Relaxed structures: I4/mcm W5Si3(101) on Pmmn Cu3Sn(100)

1 cell of W5Si3(101) on 2 of Cu3Sn(100), with [1-1-1] along [01-1]; the film is strained by +1.2% and −0.9% in the plane and +0.0% along its normal. The learned potential PET-MAD placed the film on the substrate, for up to three pairs of terminations. DFT then relaxed up to 6 Å on each side of the interface, with the rest of the substrate held and the rest of the film rigid, and the same atoms of each slab alone.

The strained slab of I4/mcm W5Si3(101) alone (18 Si and 30 W atoms), relaxed in r2SCAN+rVV10:
48
Lattice="4.7566 5.4595 0 -4.7566 5.4595 0 0 0 25.6" pbc="T T F"
Si -2.698 4.431 7.037
W -3.155 6.939 6.994
Si 2.03 6.274 7.113
Si -1.009 8.235 7.087
W -0.908 2.584 7.217
W -0.536 5.703 7.424
W 4.388 5.218 7.633
W 1.603 3.937 8.066
W 1.053 8.161 8.744
Si 0.501 1.862 9.236
W -1.161 3.877 9.356
W -1.802 6.843 9.447
Si -1.076 9.276 9.534
W 2.961 6.355 9.679
Si 0.523 5.867 9.834
W -3.664 5.092 10.309
W 1.531 3.772 10.96
Si 2.087 8.416 11.288
W -0.318 7.959 11.633
W -1.071 4.978 11.666
Si 3.687 4.988 11.699
W -0.363 2.071 11.826
Si -2.674 7.001 12.065
W 1.556 6.216 12.469
W -3.703 4.897 13.133
Si 0.526 4.112 13.535
W 2.972 3.628 13.78
W -1.064 6.137 13.907
Si 3.682 6.141 13.874
W -1.791 3.182 14.008
Si 0.529 8.159 14.287
W 1.067 1.887 14.663
W 1.55 6.053 15.293
Si -2.681 5.232 15.703
W -0.355 10.213 15.896
Si -1.086 1.842 16.038
W -1.058 7.259 16.144
W -0.363 4.296 16.209
Si 2.069 3.788 16.289
W 1.543 8.482 16.898
W 0.989 1.674 17.481
W 2.947 5.845 17.896
W -1.73 5.337 18.17
Si 0.496 6.524 18.162
W -1.306 8.511 18.313
Si -1.168 2.833 18.489
Si 0.507 10.284 18.468
W 1.046 4.071 18.646

The interface (36 Cu, 18 Si, 12 Sn and 30 W atoms), relaxed in r2SCAN+rVV10:
96
Lattice="4.7566 5.4595 0 -4.7566 5.4595 0 0 0 38.4" pbc="T T F"
Sn -0.765 2.734 6.78
Sn -0.765 8.193 6.78
Cu -3.13 4.05 7.117
Cu 1.627 4.05 7.117
Cu -0.935 5.463 7.118
Cu 3.821 5.463 7.118
Cu -3.128 6.873 7.116
Cu 1.628 6.873 7.116
Cu 0.868 2.732 9.187
Cu -1.602 4.039 9.17
Cu 3.155 4.039 9.17
Sn -3.977 5.462 9.181
Sn 0.779 5.462 9.181
Cu -1.603 6.882 9.171
Cu 3.153 6.882 9.171
Cu 0.868 8.192 9.187
Sn -0.75 2.73 11.343
Cu -3.118 4.073 11.302
Cu 1.639 4.073 11.302
Cu -0.958 5.459 11.287
Cu 3.798 5.459 11.287
Cu -3.116 6.846 11.303
Cu 1.64 6.846 11.303
Sn -0.75 8.189 11.343
Cu 3.122 4.117 13.446
Sn -4.051 5.41 13.399
Sn 0.718 5.511 13.381
Cu -1.623 6.786 13.434
Cu 0.931 2.714 13.477
Cu 3.124 6.843 13.51
Cu 0.982 8.197 13.515
Cu -1.637 4.098 13.583
Cu 1.628 4.313 15.406
Cu -3.087 6.585 15.409
Cu 3.829 5.495 15.649
Sn -0.746 8.197 15.625
Cu -0.846 5.461 15.698
Cu 1.646 6.882 15.73
Sn -0.643 2.717 15.815
Cu -3.056 3.999 15.804
Cu 1.932 2.726 17.119
Sn -3.963 5.614 17.727
Sn 0.793 5.148 17.792
Cu 3.127 6.885 17.948
Cu 0.654 8.328 17.993
Cu -1.358 6.547 18.184
Cu -1.786 3.946 18.383
Cu 3.237 4.334 18.431
W 1.029 2.661 19.395
W 1.456 6.884 19.979
Si -2.63 6.088 20.298
Si -1.206 2.636 20.365
W 4.37 5.688 20.446
W -1.029 8.025 20.35
W -0.323 5.049 20.597
Si 2.135 4.576 20.817
W -3.254 3.883 21.25
W 1.024 2.511 22.044
Si 0.506 7.177 22.346
W 2.955 6.709 22.609
W -1.088 9.163 22.629
Si -1.117 3.729 22.658
W -1.799 6.235 22.821
Si -4.256 5.72 23.028
W 1.039 4.949 23.406
W 1.529 9.096 24.13
Si 2.07 2.857 24.53
W -0.369 2.382 24.773
Si -1.102 4.862 24.867
W 3.658 4.863 24.867
W -0.386 7.36 24.984
Si 2.056 6.875 25.226
W -3.227 6.09 25.63
W 1.027 4.77 26.294
Si 0.499 9.445 26.697
W -1.81 3.505 26.968
Si -1.1 6.012 27.04
W 3.655 6.008 27.051
W -1.813 8.507 27.17
Si 0.519 2.554 27.41
W 1.043 7.209 27.829
W -3.222 5.905 28.49
Si 2.052 5.09 28.868
W -0.367 4.647 29.062
W -1.041 1.696 29.249
Si -1.114 7.193 29.215
W -0.395 9.641 29.322
Si -2.714 3.664 29.621
W 1.507 2.877 30.096
W 1.004 6.947 30.575
W -1.69 5.693 31.062
Si 0.558 0.726 31.15
W 2.967 5.271 31.299
W -1.123 2.845 31.394
Si -1.043 8.257 31.523
Si 0.543 4.696 31.713

The strained slab of I4/mcm W5Si3(101) alone (18 Si and 30 W atoms), relaxed in r2SCAN+rVV10:
48
Lattice="4.7566 5.4595 0 -4.7566 5.4595 0 0 0 25.6" pbc="T T F"
W 1.087 2.514 6.656
Si -2.532 5.839 7.165
W 1.512 6.887 7.276
Si -1.195 2.769 7.386
Si 2.292 4.514 7.475
W -1.044 7.831 7.588
W 4.435 5.77 7.744
W -0.203 5.056 7.934
W -3.221 3.834 8.493
W 1.111 2.589 9.148
Si 0.509 7.195 9.59
W 2.973 6.731 9.767
W -1.132 9.2 9.764
Si -1.081 3.734 9.872
W -1.78 6.233 10.026
Si -4.233 5.75 10.227
W 1.08 4.987 10.663
W 1.526 9.128 11.361
Si 2.094 2.871 11.704
W -0.343 2.388 11.962
Si -1.085 4.88 12.063
W 3.675 4.881 12.063
W -0.368 7.378 12.18
Si 2.074 6.893 12.422
W -3.209 6.108 12.826
W 1.044 4.789 13.49
Si 0.517 9.463 13.892
W -1.793 3.524 14.163
Si -1.083 6.03 14.236
W 3.673 6.026 14.246
W -1.796 8.525 14.365
Si 0.536 2.572 14.605
W 1.06 7.227 15.025
W -3.205 5.923 15.686
Si 2.07 5.108 16.064
W -0.35 4.666 16.258
W -1.023 1.714 16.445
Si -1.097 7.211 16.411
W -0.377 9.659 16.517
Si -2.697 3.682 16.817
W 1.524 2.896 17.291
W 1.022 6.965 17.771
Si 0.576 0.745 18.346
W -1.673 5.711 18.258
W 2.984 5.289 18.494
W -1.106 2.863 18.59
Si -1.026 8.275 18.718
Si 0.56 4.714 18.908

The interface (36 Cu, 18 Si, 12 Sn and 30 W atoms), relaxed in r2SCAN+rVV10:
96
Lattice="4.7566 5.4595 0 -4.7566 5.4595 0 0 0 38.4" pbc="T T F"
Sn -0.765 2.734 6.73
Sn -0.765 8.193 6.73
Cu -3.13 4.05 7.067
Cu 1.627 4.05 7.067
Cu -0.935 5.463 7.068
Cu 3.821 5.463 7.068
Cu -3.128 6.873 7.066
Cu 1.628 6.873 7.066
Cu 0.868 2.732 9.137
Cu -1.602 4.039 9.12
Cu 3.155 4.039 9.12
Sn -3.977 5.462 9.131
Sn 0.779 5.462 9.131
Cu -1.603 6.882 9.121
Cu 3.153 6.882 9.121
Cu 0.868 8.192 9.137
Cu -0.958 5.459 11.237
Cu 3.798 5.459 11.237
Sn -0.75 2.73 11.292
Cu -3.118 4.073 11.252
Cu 1.639 4.073 11.252
Cu -3.116 6.846 11.253
Cu 1.64 6.846 11.253
Sn -0.75 8.189 11.292
Cu 0.987 2.704 13.395
Cu -1.673 4.144 13.408
Cu 3.119 4.109 13.396
Sn 0.753 5.452 13.421
Cu -1.676 6.769 13.428
Cu 3.118 6.787 13.38
Cu 0.987 8.199 13.386
Sn -4.046 5.447 13.462
Sn -0.727 2.726 15.477
Cu 1.688 3.956 15.508
Cu -0.915 5.449 15.532
Cu 1.687 6.948 15.499
Sn -0.698 8.164 15.508
Cu -3.137 4.127 15.685
Cu 3.75 5.444 15.679
Cu -3.116 6.76 15.694
Sn 1.03 5.486 17.589
Cu 0.757 2.723 17.667
Cu 3.16 3.72 17.719
Cu -1.532 4.176 17.653
Cu -1.485 6.711 17.714
Cu 3.118 7.117 17.716
Sn -4.05 5.484 17.938
Cu 0.811 8.24 17.887
Si 1.565 3.569 19.722
Si -1.48 5.418 19.744
W 3.296 5.355 19.732
W -0.834 2.952 19.92
Si 1.601 7.543 20.123
W -0.882 7.954 20.111
W -3.542 6.696 20.653
W 0.642 5.422 21.33
Si 0.113 10.024 21.521
W -2.21 4.118 21.939
W 3.247 6.559 21.953
Si -1.48 6.557 22.064
W 2.57 3.642 22.234
Si 0.134 3.144 22.372
W 0.669 7.887 22.759
W -3.609 6.533 23.513
Si 1.681 5.734 23.858
W -0.716 5.231 24.12
W -1.473 2.267 24.19
Si -1.446 7.723 24.234
W 4.008 4.786 24.311
Si -3.059 4.295 24.586
W 1.172 3.495 24.988
W 0.669 7.635 25.651
Si 0.141 1.391 26.054
W -2.17 6.367 26.299
W -1.46 3.404 26.416
Si -1.456 8.864 26.415
W 2.587 5.9 26.533
Si 0.133 5.412 26.75
W 0.68 10.085 27.164
W 1.16 3.322 27.815
Si 1.684 7.981 28.224
W -0.749 7.49 28.436
Si 3.3 4.551 28.581
W -0.779 1.569 28.737
W -1.441 4.558 28.651
Si -3.073 6.551 28.867
W 1.138 5.727 29.326
W 0.689 9.874 29.972
W 2.466 3.171 30.486
Si -0.033 3.663 30.648
W 2.496 7.948 30.748
W -1.498 5.821 30.86
Si 3.396 5.533 31.004
W 0.776 1.341 31.237
Si -0.013 7.838 31.314
W 1.078 5.644 31.79

The strained slab of I4/mcm W5Si3(101) alone (18 Si and 30 W atoms), relaxed in r2SCAN+rVV10:
48
Lattice="4.7566 5.4595 0 -4.7566 5.4595 0 0 0 25.6" pbc="T T F"
Si 1.611 3.606 6.685
W 3.413 5.334 6.944
Si -1.544 5.384 6.863
W -0.771 2.948 7.111
Si 1.609 7.543 7.189
W -0.899 8.011 7.325
W -3.539 6.768 7.811
W 0.675 5.402 8.392
Si 0.183 10.067 8.703
W -2.175 4.065 9.097
W 3.242 6.561 9.073
Si -1.457 6.5 9.173
W 2.604 3.624 9.322
Si 0.169 3.149 9.535
W 0.668 7.847 9.855
W -3.581 6.517 10.631
Si 1.709 5.71 10.994
W -0.682 5.208 11.247
W -1.443 2.235 11.332
W 4.041 4.759 11.43
Si -1.423 7.707 11.352
Si -3.03 4.271 11.71
W 1.202 3.468 12.112
W 0.7 7.608 12.776
Si 0.172 1.363 13.178
W -2.139 6.339 13.423
W -1.429 3.377 13.541
Si -1.425 8.837 13.54
W 2.617 5.873 13.657
Si 0.164 5.385 13.875
W 0.711 10.058 14.288
W 1.191 3.295 14.939
Si 1.715 7.953 15.348
W -0.718 7.463 15.561
Si 3.331 4.524 15.705
W -1.411 4.53 15.776
W -0.748 1.542 15.861
Si -3.042 6.523 15.992
W 1.169 5.7 16.45
W 0.719 9.847 17.097
W 2.497 3.144 17.61
Si -0.002 3.636 17.772
W 2.527 7.921 17.872
W -1.468 5.794 17.985
Si 3.426 5.506 18.128
W 0.807 1.314 18.362
Si 0.017 7.81 18.439
W 1.108 5.616 18.914
